Relaxed structures from a DFT study of a free-standing (010) film of 6 cation layers cut from polar orthorhombic (Pca21) HfO2; polar axis c, in-plane lattice relaxed, with areas as cut, bare

They can include metastable forms, forms that only their symmetry keeps from distorting, and reference structures, such as a clean host or a free molecule. Many lattices were held, and may come from another functional. Learned potentials proposed many of the starting structures, and made any amorphous part.

A film (12 Hf and 24 O atoms), relaxed in r2SCAN+rVV10 with the lattice free:
36
Lattice="5.0915 -0.0003 0 -0.0003 5.1889 0 0 0 28.2" pbc="T T F"
O 4.572 0.772 7.013
O 2.026 1.755 7.013
Hf 1.13 0.306 8.005
Hf 3.676 2.221 8.005
O 4.997 3.753 8.818
O 2.452 3.963 8.819
O 2.517 1.249 9.428
O 5.063 1.278 9.428
Hf 1.221 2.789 10.252
Hf 3.767 4.927 10.253
O 3.1 3.225 11.212
O 0.554 4.49 11.212
O 3.135 0.618 11.994
O 0.589 1.908 11.994
Hf 1.252 0.156 12.944
Hf 3.798 2.372 12.944
O 5.064 3.804 13.879
O 2.518 3.911 13.879
O 5.064 1.21 14.32
O 2.518 1.317 14.321
Hf 1.252 2.75 15.256
Hf 3.798 4.966 15.256
O 3.135 3.213 16.206
O 0.589 4.503 16.206
O 3.1 0.631 16.988
O 0.554 1.896 16.988
Hf 1.222 0.195 17.947
Hf 3.767 2.333 17.947
O 2.518 3.844 18.771
O 5.064 3.872 18.771
O 4.998 1.159 19.382
O 2.453 1.369 19.381
Hf 1.131 2.901 20.195
Hf 3.676 4.815 20.195
O 4.573 3.367 21.187
O 2.027 4.35 21.187
